Relaxed structures: Cmcm CaPtO3(110) on Fd-3m C(100)

1 cell of CaPtO3(110) on 6 of C(100), with [1-10] along [011]; the film is strained by +2.6% and −2.6% in the plane and +0.5% along its normal. The learned potential PET-MAD placed the film on the substrate, for up to three pairs of terminations. DFT then relaxed up to 6 Å on each side of the interface, with the rest of the substrate held and the rest of the film rigid, and the same atoms of each slab alone.

The interface (96 C, 16 Ca, 12 H, 48 O and 16 Pt atoms), relaxed in r2SCAN+rVV10:
188
Lattice="5.0329 0 0 0 7.5494 0 0 0 51.84" pbc="T T F"
H 2.271 1.26 6.598
H 4.787 1.26 6.598
H 2.271 3.776 6.598
H 4.787 3.776 6.598
H 2.271 6.293 6.598
H 4.787 6.293 6.598
H 1.155 1.255 7.363
H 3.671 1.255 7.363
H 1.155 3.772 7.363
H 3.671 3.772 7.363
H 1.155 6.288 7.363
H 3.671 6.288 7.363
C 0.148 1.259 7.615
C 2.665 1.259 7.615
C 0.148 3.775 7.615
C 2.665 3.775 7.615
C 0.148 6.292 7.615
C 2.665 6.292 7.615
C 2.511 0.001 8.45
C 5.028 0.001 8.45
C 2.511 2.517 8.45
C 5.028 2.517 8.45
C 2.511 5.034 8.45
C 5.028 5.034 8.45
C 1.256 0 9.349
C 3.773 0 9.349
C 1.256 2.517 9.349
C 3.773 2.517 9.349
C 1.256 5.033 9.349
C 3.773 5.033 9.349
C 1.259 1.258 10.232
C 3.775 1.258 10.232
C 1.259 3.775 10.232
C 3.775 3.775 10.232
C 1.259 6.291 10.232
C 3.775 6.291 10.232
C 0 1.258 11.12
C 2.516 1.258 11.12
C 0 3.774 11.12
C 2.516 3.774 11.12
C 0 6.291 11.12
C 2.516 6.291 11.12
C 0 0 12.006
C 2.517 0 12.006
C 0 2.517 12.006
C 2.517 2.517 12.006
C 0 5.033 12.006
C 2.517 5.033 12.006
C 1.258 0 12.896
C 3.775 0 12.896
C 1.258 2.517 12.896
C 3.775 2.517 12.896
C 1.258 5.033 12.896
C 3.775 5.033 12.896
C 1.258 1.258 13.785
C 3.775 1.258 13.785
C 1.258 3.775 13.785
C 3.775 3.775 13.785
C 1.258 6.291 13.785
C 3.775 6.291 13.785
C 0 1.258 14.675
C 2.517 1.258 14.675
C 0 3.775 14.675
C 2.517 3.775 14.675
C 0 6.291 14.675
C 2.517 6.291 14.675
C 0 0 15.565
C 2.517 0 15.565
C 0 2.517 15.565
C 2.517 2.517 15.565
C 0 5.033 15.565
C 2.517 5.033 15.565
C 1.258 0 16.454
C 3.775 0 16.454
C 1.258 2.517 16.454
C 3.775 2.517 16.454
C 1.258 5.033 16.454
C 3.775 5.033 16.454
C 1.259 1.252 17.346
C 3.764 1.253 17.348
C 1.261 3.774 17.334
C 3.769 3.772 17.338
C 1.268 6.3 17.345
C 3.774 6.296 17.352
C 5.029 1.256 18.217
C 0.003 3.755 18.199
C 2.508 3.791 18.242
C 0.016 6.308 18.218
C 2.506 1.256 18.262
C 2.515 6.285 18.266
C 0.02 5.02 19.019
C 0.009 0.061 19.137
C 5.012 2.461 19.105
C 2.489 2.572 19.122
C 2.525 5.037 19.192
C 2.52 7.495 19.183
C 1.221 2.509 20.045
C 3.74 2.542 19.986
C 1.19 5 20.034
C 3.88 5.044 19.964
C 1.254 0.008 20.096
C 3.796 0.019 20.082
C 4.122 3.805 20.796
C 0.785 6.241 20.831
C 4.312 6.247 20.81
C 1.578 1.285 20.922
C 3.4 1.343 20.862
C 0.789 3.732 20.852
O 3.574 3.998 21.968
O 3.825 1.487 22.139
O 1.087 3.692 22.226
Ca 2.792 7.104 22.659
Pt 0.438 5.66 22.816
Pt 0.641 1.597 22.895
O 5.02 7.398 23.52
Ca 3.188 3.43 23.905
O 2.206 1.317 24.18
O 2.13 5.653 24.19
O 4.814 2.002 24.876
O 4.749 5.071 24.903
Ca 3.706 7.276 25.428
O 2.079 3.506 25.864
Pt 1.397 1.62 26.039
Pt 1.373 5.387 26.03
O 0.714 7.282 26.32
Ca 4.169 3.533 26.801
O 3.071 1.275 27.168
O 3.063 5.735 27.172
O 0.666 1.937 27.924
O 0.666 5.077 27.926
Ca 4.609 7.282 28.293
O 3.054 3.507 28.798
Pt 2.341 1.619 29.047
Pt 2.34 5.395 29.049
O 1.626 7.282 29.296
Ca 0.071 3.507 29.802
O 4.015 1.303 30.17
O 4.015 5.711 30.172
O 1.596 1.937 30.932
O 1.596 5.077 30.934
Ca 0.506 7.282 31.302
O 3.983 3.507 31.807
Pt 3.27 1.619 32.055
Pt 3.27 5.395 32.057
O 2.556 7.282 32.304
Ca 1.001 3.507 32.81
O 4.945 1.303 33.178
O 4.944 5.711 33.18
O 2.526 1.937 33.941
O 2.526 5.077 33.943
Ca 1.436 7.282 34.31
O 4.913 3.507 34.815
Pt 4.2 1.619 35.064
Pt 4.2 5.395 35.066
O 3.486 7.282 35.313
Ca 1.931 3.507 35.819
O 0.842 1.303 36.187
O 0.841 5.711 36.188
O 3.456 1.937 36.949
O 3.456 5.077 36.951
Ca 2.366 7.282 37.318
O 0.81 3.507 37.823
Pt 0.097 1.619 38.072
Pt 0.097 5.395 38.074
O 4.416 7.282 38.321
Ca 2.86 3.507 38.827
O 1.772 1.303 39.195
O 1.771 5.711 39.196
O 4.385 1.937 39.957
O 4.385 5.077 39.959
Ca 3.376 7.282 40.385
O 1.742 3.506 40.814
Pt 1.038 1.617 41.079
Pt 1.038 5.396 41.081
O 0.361 7.282 41.45
Ca 3.875 3.507 41.761
O 2.725 1.34 42.113
O 2.729 5.673 42.111
O 0.44 1.933 43.002
O 0.441 5.087 43.004
O 2.896 3.515 43.78
Ca 4.656 7.291 43.799
Pt 2.31 1.589 44.036
Pt 2.31 5.438 44.034
O 1.747 7.288 44.469
Ca 4.872 3.518 44.788
O 3.761 1.497 45.237
O 3.761 5.54 45.236

The strained slab of Cmcm CaPtO3(110) alone (16 Ca, 48 O and 16 Pt atoms), relaxed in r2SCAN+rVV10:
80
Lattice="5.0329 0 0 0 7.5494 0 0 0 38.4" pbc="T T F"
O 3.718 1.749 7.59
O 3.718 5.233 7.591
Ca 2.599 7.266 8.003
O 0.723 3.491 8.307
Pt 0.153 1.63 8.748
Pt 0.153 5.351 8.749
Ca 2.825 3.491 9.01
O 4.578 7.266 9.009
O 2.01 1.285 9.767
O 2.01 5.697 9.768
O 4.744 1.888 10.66
O 4.744 5.094 10.661
Ca 3.577 7.265 11.003
O 2.074 3.491 11.323
Pt 1.39 1.602 11.685
Pt 1.39 5.379 11.687
O 0.676 7.265 11.942
Ca 4.09 3.491 12.384
O 3.077 1.277 12.799
O 3.077 5.705 12.8
O 0.677 1.92 13.563
O 0.677 5.061 13.565
Ca 4.62 7.265 13.932
O 3.064 3.491 14.437
Pt 2.351 1.603 14.686
Pt 2.351 5.379 14.688
O 1.637 7.266 14.935
Ca 0.082 3.491 15.441
O 4.026 1.287 15.809
O 4.025 5.695 15.81
O 1.607 1.92 16.571
O 1.607 5.061 16.573
Ca 0.517 7.265 16.941
O 3.994 3.491 17.445
Pt 3.281 1.603 17.694
Pt 3.281 5.379 17.696
O 2.567 7.266 17.944
Ca 1.012 3.491 18.449
O 4.956 1.287 18.817
O 4.955 5.695 18.819
O 2.537 1.92 19.58
O 2.537 5.061 19.582
Ca 1.447 7.265 19.949
O 4.924 3.491 20.454
Pt 4.211 1.603 20.703
Pt 4.211 5.379 20.705
O 3.497 7.266 20.952
Ca 1.941 3.491 21.458
O 0.853 1.287 21.826
O 0.852 5.695 21.827
O 3.466 1.92 22.588
O 3.466 5.061 22.59
Ca 2.377 7.265 22.957
O 0.821 3.491 23.462
Pt 0.108 1.603 23.711
Pt 0.108 5.379 23.713
O 4.426 7.266 23.96
Ca 2.871 3.491 24.466
O 1.783 1.287 24.834
O 1.782 5.695 24.835
O 4.396 1.92 25.596
O 4.396 5.061 25.598
Ca 3.386 7.265 26.024
O 1.753 3.49 26.453
Pt 1.048 1.601 26.718
Pt 1.049 5.38 26.72
O 0.372 7.266 27.089
Ca 3.886 3.491 27.401
O 2.736 1.324 27.752
O 2.74 5.656 27.75
O 0.451 1.916 28.64
O 0.452 5.071 28.643
O 2.907 3.498 29.419
Ca 4.667 7.275 29.438
Pt 2.321 1.573 29.675
Pt 2.321 5.422 29.673
O 1.758 7.272 30.108
Ca 4.883 3.502 30.427
O 3.772 1.481 30.876
O 3.772 5.524 30.875

The strained slab of Cmcm CaPtO3(110) alone (16 Ca, 48 O and 16 Pt atoms), relaxed in r2SCAN+rVV10:
80
Lattice="5.0329 0 0 0 7.5494 0 0 0 38.4" pbc="T T F"
O 1.521 1.104 7.061
O 4.132 4.651 7.629
Ca 3.008 2.682 7.708
O 1.324 6.101 8.346
Pt 0.785 0.49 8.669
Pt 0.594 4.287 8.739
O 4.944 2.315 8.838
Ca 3.344 6.027 9.317
O 2.371 3.767 9.786
O 2.357 0.604 9.875
O 0.008 4.339 10.645
O 4.99 7.477 10.577
Ca 3.92 2.148 10.887
O 2.351 5.923 11.42
Pt 1.632 0.259 11.705
Pt 1.673 4.032 11.698
O 0.932 2.148 11.919
Ca 4.393 5.957 12.415
O 3.32 0.604 12.812
O 3.345 3.702 12.803
O 0.928 4.352 13.565
O 0.928 7.493 13.567
Ca 4.871 2.148 13.934
O 3.315 5.923 14.439
Pt 2.602 0.261 14.69
Pt 2.602 4.035 14.688
O 1.888 2.148 14.937
Ca 0.332 5.923 15.442
O 4.276 0.578 15.812
O 4.277 3.719 15.81
O 1.857 4.352 16.573
O 1.857 7.493 16.575
Ca 0.768 2.148 16.942
O 4.245 5.923 17.447
Pt 3.532 0.261 17.698
Pt 3.532 4.035 17.696
O 2.817 2.148 17.945
Ca 1.262 5.923 18.451
O 0.173 0.578 18.82
O 0.174 3.719 18.819
O 2.787 4.352 19.581
O 2.787 7.493 19.583
Ca 1.697 2.148 19.95
O 0.142 5.923 20.455
Pt 4.462 0.261 20.706
Pt 4.462 4.035 20.704
O 3.747 2.148 20.953
Ca 2.192 5.923 21.459
O 1.103 0.578 21.829
O 1.103 3.719 21.827
O 3.717 4.352 22.589
O 3.717 7.493 22.591
Ca 2.627 2.148 22.959
O 1.071 5.923 23.463
Pt 0.358 0.261 23.714
Pt 0.358 4.035 23.712
O 4.677 2.148 23.962
Ca 3.122 5.923 24.467
O 2.033 0.578 24.837
O 2.033 3.719 24.835
O 4.647 4.352 25.598
O 4.647 7.493 25.6
Ca 3.593 2.115 25.999
O 2.013 5.927 26.48
Pt 1.321 0.269 26.703
Pt 1.283 4.041 26.708
O 0.613 2.154 26.99
Ca 4.064 5.941 27.513
O 2.999 0.58 27.844
O 2.954 3.744 27.777
O 0.598 4.298 28.622
O 0.595 7.489 28.558
Ca 4.688 2.094 29.119
O 3.061 5.766 29.584
Pt 2.399 3.785 29.685
Pt 2.178 0.023 29.751
O 1.681 1.97 30.102
Ca 5.017 5.408 30.696
O 3.882 3.459 30.84
O 1.485 6.957 31.387
